Relaxed crystal structures

CaGaSiN3 (Pmc21), relaxed in r2SCAN:
{"group": "Pmc2_1", "cell": {"a": 9.921, "b": 5.729, "c": 5.091}, "sites": [["Ca", "2a", 0, 0.3248, 0.52], ["Ca", "2b", 0.5, 0.8072, 0.51], ["Si", "4c", 0.166, 0.1535, 0.0443], ["Ga", "4c", 0.3208, 0.6643, 0.0463], ["N", "2a", 0, 0.2504, 1.0055], ["N", "2b", 0.5, 0.7707, 0.9954], ["N", "4c", 0.1939, 0.1123, 0.3824], ["N", "4c", 0.2755, 0.644, 0.4173]]}

Ca12Ga11Si12AsN36 (P1), relaxed in r2SCAN:
{"group": "P1", "cell": {"a": 9.972, "b": 9.989, "c": 10.206, "alpha": 90.47, "beta": 89.47, "gamma": 120.88}, "sites": [["Ca", "1a", 0.105, 0.21, 0.255], ["Ca", "1a", 0.4252, 0.8759, 0.2491], ["Ca", "1a", 0.7709, 0.563, 0.249], ["Ca", "1a", 0.0956, 0.2131, 0.7485], ["Ca", "1a", 0.4255, 0.8798, 0.7467], ["Ca", "1a", 0.7719, 0.5497, 0.7613], ["Ca", "1a", 0.9043, 0.8207, 0.0048], ["Ca", "1a", 0.2156, 0.4604, -0.0005], ["Ca", "1a", 0.5413, 0.1225, 0], ["Ca", "1a", 0.8889, 0.8015, 0.5048], ["Ca", "1a", 0.2162, 0.4649, 0.4999], ["Ca", "1a", 0.5477, 0.1231, 0.4908], ["Si", "1a", 0.2272, 0.1091, 0.0153], ["Si", "1a", 0.5484, 0.7766, 0.0183], ["Si", "1a", 0.8715, 0.4583, 0.0104], ["Si", "1a", 0.2166, 0.1126, 0.5149], ["Si", "1a", 0.5468, 0.7765, 0.5157], ["Si", "1a", 0.8806, 0.4463, 0.5072], ["Si", "1a", 0.115, 0.9031, 0.2655], ["Si", "1a", 0.4432, 0.5669, 0.2663], ["Si", "1a", 0.7781, 0.2369, 0.259], ["Si", "1a", 0.1132, 0.9043, 0.7629], ["Si", "1a", 0.4453, 0.5699, 0.7654], ["Si", "1a", 0.763, 0.2415, 0.7557], ["As", "1a", 0.8788, 0.1236, 0.0167], ["Ga", "1a", 0.2039, 0.7775, 0.0145], ["Ga", "1a", 0.544, 0.4586, 0.0189], ["Ga", "1a", 0.8687, 0.1187, 0.5204], ["Ga", "1a", 0.2012, 0.7796, 0.5145], ["Ga", "1a", 0.5404, 0.4508, 0.518], ["Ga", "1a", 0.7629, 0.898, 0.2713], ["Ga", "1a", 0.0923, 0.5612, 0.2615], ["Ga", "1a", 0.4367, 0.2349, 0.2671], ["Ga", "1a", 0.763, 0.9037, 0.7688], ["Ga", "1a", 0.0919, 0.5613, 0.7632], ["Ga", "1a", 0.4321, 0.2333, 0.7621], ["N", "1a", 0.2426, 0.0792, 0.1825], ["N", "1a", 0.5662, 0.7475, 0.1867], ["N", "1a", 0.8936, 0.4134, 0.1763], ["N", "1a", 0.2306, 0.083, 0.683], ["N", "1a", 0.5656, 0.7505, 0.6857], ["N", "1a", 0.8988, 0.415, 0.6718], ["N", "1a", 0.1628, 0.9342, 0.4335], ["N", "1a", 0.4896, 0.5978, 0.4355], ["N", "1a", 0.8252, 0.2654, 0.4274], ["N", "1a", 0.1732, 0.9353, 0.9296], ["N", "1a", 0.4895, 0.601, 0.9351], ["N", "1a", 0.7704, 0.3052, 0.9103], ["N", "1a", 0.833, 0.1036, 0.2], ["N", "1a", 0.1559, 0.7678, 0.1995], ["N", "1a", 0.4942, 0.4378, 0.2045], ["N", "1a", 0.8259, 0.1115, 0.709], ["N", "1a", 0.1545, 0.7683, 0.6991], ["N", "1a", 0.5004, 0.4428, 0.7047], ["N", "1a", 0.7298, 0.911, 0.4556], ["N", "1a", 0.0631, 0.5763, 0.4455], ["N", "1a", 0.3979, 0.2446, 0.4516], ["N", "1a", 0.7362, 0.9133, 0.9605], ["N", "1a", 0.0607, 0.5731, 0.9489], ["N", "1a", 0.4023, 0.2508, 0.9503], ["N", "1a", 0.0864, 0.1781, 0.496], ["N", "1a", 0.4169, 0.8392, 0.4921], ["N", "1a", 0.7565, 0.5176, 0.4885], ["N", "1a", 0.0848, 0.1596, 1.0016], ["N", "1a", 0.422, 0.8427, 0.9955], ["N", "1a", 0.7673, 0.5541, 1.0115], ["N", "1a", 0.9215, 0.8463, 0.2489], ["N", "1a", 0.2458, 0.4973, 0.2412], ["N", "1a", 0.5801, 0.1602, 0.2401], ["N", "1a", 0.9164, 0.8411, 0.7486], ["N", "1a", 0.2466, 0.4983, 0.7438], ["N", "1a", 0.5659, 0.1537, 0.7186]]}

Ca11MgGa8Al3Si12AsN36 (P1), relaxed in r2SCAN:
{"group": "P1", "cell": {"a": 11.203, "b": 11.18, "c": 10.157, "alpha": 117.47, "beta": 62.57, "gamma": 128.15}, "sites": [["Ca", "1a", 0.105, 0.21, 0.808], ["Ca", "1a", 0.424, 0.8773, 0.9737], ["Ca", "1a", 0.7721, 0.5625, 0.146], ["Ca", "1a", 0.1009, 0.211, 0.3049], ["Ca", "1a", 0.4325, 0.8869, 0.4774], ["Ca", "1a", 0.7708, 0.5452, 0.6488], ["Ca", "1a", 0.8964, 0.7981, 0.4574], ["Ca", "1a", 0.2134, 0.4563, 0.6232], ["Ca", "1a", 0.8988, 0.8176, 0.9653], ["Ca", "1a", 0.2186, 0.4657, 0.1255], ["Ca", "1a", 0.5489, 0.1198, 0.2717], ["Mg", "1a", 0.5495, 0.1326, 0.8056], ["Si", "1a", 0.2251, 0.1044, 0.4579], ["Si", "1a", 0.5516, 0.7816, 0.634], ["Si", "1a", 0.8684, 0.4534, 0.8037], ["Si", "1a", 0.2272, 0.1129, 0.9585], ["Si", "1a", 0.5499, 0.7748, 0.1307], ["Si", "1a", 0.8809, 0.4427, 0.2925], ["Si", "1a", 0.1136, 0.8981, 0.6582], ["Si", "1a", 0.4448, 0.5705, 0.3302], ["Si", "1a", 0.7795, 0.2349, 0.9849], ["Si", "1a", 0.1143, 0.9028, 0.1594], ["Si", "1a", 0.4451, 0.5666, 0.8289], ["Si", "1a", 0.764, 0.2372, 0.4953], ["As", "1a", 0.8812, 0.1215, 0.6349], ["Al", "1a", 0.5445, 0.4546, 0.9763], ["Al", "1a", 0.766, 0.9033, 0.3406], ["Al", "1a", 0.0938, 0.5598, 0.4983], ["Ga", "1a", 0.2045, 0.775, 0.3039], ["Ga", "1a", 0.8718, 0.1186, 0.1465], ["Ga", "1a", 0.2041, 0.7785, 0.7998], ["Ga", "1a", 0.5408, 0.4502, 0.4756], ["Ga", "1a", 0.7636, 0.8945, 0.8361], ["Ga", "1a", 0.0933, 0.5605, 0.9963], ["Ga", "1a", 0.4356, 0.2359, 0.1644], ["Ga", "1a", 0.4397, 0.2291, 0.6628], ["N", "1a", 0.2379, 0.0773, 0.6062], ["N", "1a", 0.5648, 0.7486, 0.7798], ["N", "1a", 0.896, 0.4129, 0.9356], ["N", "1a", 0.2387, 0.0806, 0.1052], ["N", "1a", 0.573, 0.7533, 0.28], ["N", "1a", 0.9049, 0.4144, 0.4325], ["N", "1a", 0.1649, 0.9328, 0.8173], ["N", "1a", 0.4897, 0.6008, 0.494], ["N", "1a", 0.8246, 0.2622, 0.1467], ["N", "1a", 0.1689, 0.9291, 0.3134], ["N", "1a", 0.4902, 0.5928, 0.9901], ["N", "1a", 0.7564, 0.29, 0.6845], ["N", "1a", 0.8347, 0.1014, 0.8327], ["N", "1a", 0.156, 0.7615, 0.5071], ["N", "1a", 0.4942, 0.4404, 0.1747], ["N", "1a", 0.8271, 0.1059, 0.3527], ["N", "1a", 0.1532, 0.7658, 0.004], ["N", "1a", 0.4979, 0.4374, 0.6773], ["N", "1a", 0.7312, 0.9118, 0.0455], ["N", "1a", 0.0625, 0.5732, 0.2027], ["N", "1a", 0.4001, 0.2445, 0.373], ["N", "1a", 0.7409, 0.9088, 0.5426], ["N", "1a", 0.0573, 0.5685, 0.7005], ["N", "1a", 0.4168, 0.2426, 0.8724], ["N", "1a", 0.0944, 0.178, 0.0393], ["N", "1a", 0.4188, 0.8358, 0.2021], ["N", "1a", 0.7568, 0.5149, 0.3715], ["N", "1a", 0.0882, 0.1616, 0.5391], ["N", "1a", 0.4333, 0.863, 0.7117], ["N", "1a", 0.7616, 0.5469, 0.9061], ["N", "1a", 0.9169, 0.8338, 0.7058], ["N", "1a", 0.2473, 0.4969, 0.8676], ["N", "1a", 0.5815, 0.162, 0.0207], ["N", "1a", 0.9213, 0.8527, 0.2183], ["N", "1a", 0.2474, 0.5049, 0.3765], ["N", "1a", 0.5735, 0.1581, 0.5005]]}

Ca12Ga8Al3SbSi12N36 (P1), relaxed in r2SCAN:
{"group": "P1", "cell": {"a": 11.269, "b": 11.222, "c": 10.189, "alpha": 117.35, "beta": 62.68, "gamma": 128.21}, "sites": [["Ca", "1a", 0.105, 0.21, 0.808], ["Ca", "1a", 0.4111, 0.8619, 0.9779], ["Ca", "1a", 0.7629, 0.5649, 0.1538], ["Ca", "1a", 0.0964, 0.2106, 0.3079], ["Ca", "1a", 0.4167, 0.8681, 0.4753], ["Ca", "1a", 0.7667, 0.5506, 0.6538], ["Ca", "1a", 0.8904, 0.8045, 0.4648], ["Ca", "1a", 0.2147, 0.4681, 0.6292], ["Ca", "1a", 0.5185, 0.1086, 0.8002], ["Ca", "1a", 0.8924, 0.8194, 0.9698], ["Ca", "1a", 0.2145, 0.4644, 0.1267], ["Ca", "1a", 0.5435, 0.1096, 0.2761], ["Si", "1a", 0.227, 0.1042, 0.4569], ["Si", "1a", 0.541, 0.7699, 0.6333], ["Si", "1a", 0.8579, 0.4534, 0.8118], ["Si", "1a", 0.2164, 0.1139, 0.9654], ["Si", "1a", 0.5425, 0.7714, 0.1337], ["Si", "1a", 0.8745, 0.4433, 0.2984], ["Si", "1a", 0.1085, 0.8977, 0.6621], ["Si", "1a", 0.4377, 0.5649, 0.3317], ["Si", "1a", 0.7693, 0.2326, 0.9963], ["Si", "1a", 0.1077, 0.9021, 0.1637], ["Si", "1a", 0.4402, 0.5646, 0.8305], ["Si", "1a", 0.7546, 0.2358, 0.5007], ["Sb", "1a", 0.8806, 0.1389, 0.6382], ["Al", "1a", 0.5349, 0.4543, 0.9814], ["Al", "1a", 0.757, 0.9014, 0.343], ["Al", "1a", 0.0827, 0.5556, 0.5039], ["Ga", "1a", 0.1944, 0.771, 0.3086], ["Ga", "1a", 0.8635, 0.1185, 0.1524], ["Ga", "1a", 0.1887, 0.7702, 0.8066], ["Ga", "1a", 0.5386, 0.4465, 0.4748], ["Ga", "1a", 0.758, 0.8968, 0.8422], ["Ga", "1a", 0.0824, 0.5559, 1.0021], ["Ga", "1a", 0.4312, 0.2307, 0.1679], ["Ga", "1a", 0.4308, 0.2286, 0.6659], ["N", "1a", 0.2331, 0.0737, 0.6067], ["N", "1a", 0.5623, 0.7457, 0.7795], ["N", "1a", 0.8824, 0.4112, 0.9458], ["N", "1a", 0.234, 0.0795, 0.1068], ["N", "1a", 0.567, 0.7471, 0.2795], ["N", "1a", 0.8933, 0.4128, 0.44], ["N", "1a", 0.1634, 0.9342, 0.8205], ["N", "1a", 0.4864, 0.5922, 0.4903], ["N", "1a", 0.8154, 0.2625, 0.1576], ["N", "1a", 0.1628, 0.9266, 0.3159], ["N", "1a", 0.4853, 0.5932, 0.9921], ["N", "1a", 0.7525, 0.2913, 0.6883], ["N", "1a", 0.8315, 0.106, 0.8463], ["N", "1a", 0.144, 0.757, 0.5123], ["N", "1a", 0.4836, 0.4335, 0.177], ["N", "1a", 0.8185, 0.1055, 0.3583], ["N", "1a", 0.1419, 0.762, 0.0106], ["N", "1a", 0.4926, 0.4362, 0.6782], ["N", "1a", 0.7221, 0.9114, 0.0519], ["N", "1a", 0.0571, 0.5686, 0.2061], ["N", "1a", 0.4059, 0.2384, 0.3712], ["N", "1a", 0.724, 0.9053, 0.5451], ["N", "1a", 0.0443, 0.5656, 0.7071], ["N", "1a", 0.3968, 0.2517, 0.8812], ["N", "1a", 0.0807, 0.1725, 0.0463], ["N", "1a", 0.4078, 0.8273, 0.2085], ["N", "1a", 0.7568, 0.5216, 0.3773], ["N", "1a", 0.1014, 0.1703, 0.535], ["N", "1a", 0.4059, 0.8261, 0.7082], ["N", "1a", 0.7518, 0.546, 0.9118], ["N", "1a", 0.9132, 0.8383, 0.714], ["N", "1a", 0.2428, 0.4991, 0.8731], ["N", "1a", 0.571, 0.1506, 0.0315], ["N", "1a", 0.9162, 0.8562, 0.2242], ["N", "1a", 0.2418, 0.5071, 0.3823], ["N", "1a", 0.5596, 0.146, 0.5141]]}

Ca12Ga8Al3Si12AsN36 (P1), relaxed in r2SCAN:
{"group": "P1", "cell": {"a": 11.241, "b": 11.136, "c": 10.255, "alpha": 117.81, "beta": 61.69, "gamma": 127.77}, "sites": [["Ca", "1a", 0.105, 0.21, 0.808], ["Ca", "1a", 0.4307, 0.8673, 0.9605], ["Ca", "1a", 0.7614, 0.5381, 0.1411], ["Ca", "1a", 0.0907, 0.2055, 0.3057], ["Ca", "1a", 0.4286, 0.8648, 0.461], ["Ca", "1a", 0.7664, 0.53, 0.6293], ["Ca", "1a", 0.8933, 0.787, 0.4468], ["Ca", "1a", 0.2077, 0.4389, 0.6113], ["Ca", "1a", 0.5849, 0.1346, 0.7727], ["Ca", "1a", 0.8876, 0.772, 0.9399], ["Ca", "1a", 0.2323, 0.4611, 0.1161], ["Ca", "1a", 0.547, 0.1072, 0.257], ["Si", "1a", 0.2156, 0.0914, 0.4509], ["Si", "1a", 0.5572, 0.7731, 0.6198], ["Si", "1a", 0.899, 0.4343, 0.7898], ["Si", "1a", 0.221, 0.1013, 0.9513], ["Si", "1a", 0.5573, 0.7629, 0.1145], ["Si", "1a", 0.8853, 0.4294, 0.281], ["Si", "1a", 0.111, 0.8864, 0.6502], ["Si", "1a", 0.4489, 0.5592, 0.3172], ["Si", "1a", 0.7848, 0.2272, 0.9818], ["Si", "1a", 0.1138, 0.8916, 0.1507], ["Si", "1a", 0.452, 0.5577, 0.8144], ["Si", "1a", 0.8847, 0.1028, 0.6347], ["As", "1a", 0.752, 0.212, 0.4897], ["Al", "1a", 0.5424, 0.4301, 0.9565], ["Al", "1a", 0.7661, 0.8885, 0.3288], ["Al", "1a", 0.0964, 0.552, 0.4947], ["Ga", "1a", 0.2073, 0.7655, 0.2955], ["Ga", "1a", 0.8754, 0.1022, 0.1264], ["Ga", "1a", 0.2128, 0.7773, 0.7943], ["Ga", "1a", 0.5394, 0.4351, 0.4625], ["Ga", "1a", 0.7675, 0.8835, 0.8232], ["Ga", "1a", 0.1037, 0.5586, 0.995], ["Ga", "1a", 0.4293, 0.2213, 0.1558], ["Ga", "1a", 0.4258, 0.213, 0.6536], ["N", "1a", 0.2271, 0.0663, 0.6011], ["N", "1a", 0.5731, 0.738, 0.7615], ["N", "1a", 0.905, 0.4145, 0.9484], ["N", "1a", 0.2328, 0.0714, 0.0997], ["N", "1a", 0.5774, 0.7395, 0.2634], ["N", "1a", 0.9113, 0.4039, 0.4216], ["N", "1a", 0.1569, 0.9211, 0.8125], ["N", "1a", 0.5036, 0.5946, 0.4747], ["N", "1a", 0.8267, 0.2487, 0.1393], ["N", "1a", 0.1669, 0.9169, 0.3043], ["N", "1a", 0.5062, 0.5831, 0.9687], ["N", "1a", 0.8986, 0.2688, 0.6563], ["N", "1a", 0.8356, 0.0915, 0.8219], ["N", "1a", 0.1606, 0.753, 0.4976], ["N", "1a", 0.4946, 0.4267, 0.1577], ["N", "1a", 0.8224, 0.0829, 0.3259], ["N", "1a", 0.1645, 0.7617, -0.0047], ["N", "1a", 0.4971, 0.4231, 0.6618], ["N", "1a", 0.7388, 0.8957, 0.0271], ["N", "1a", 0.0687, 0.5625, 0.1973], ["N", "1a", 0.3909, 0.2333, 0.3662], ["N", "1a", 0.7445, 0.9186, 0.5406], ["N", "1a", 0.0692, 0.5754, 0.6994], ["N", "1a", 0.4066, 0.229, 0.86], ["N", "1a", 0.0968, 0.1763, 0.0323], ["N", "1a", 0.4216, 0.8199, 0.1863], ["N", "1a", 0.7576, 0.4993, 0.3612], ["N", "1a", 0.0711, 0.1363, 0.5293], ["N", "1a", 0.4325, 0.8456, 0.6973], ["N", "1a", 0.7494, 0.4748, 0.8564], ["N", "1a", 0.9134, 0.8116, 0.6918], ["N", "1a", 0.256, 0.4928, 0.8603], ["N", "1a", 0.5871, 0.1569, 0.0221], ["N", "1a", 0.9165, 0.8284, 0.2038], ["N", "1a", 0.2524, 0.4977, 0.3708], ["N", "1a", 0.5544, 0.1354, 0.4836]]}
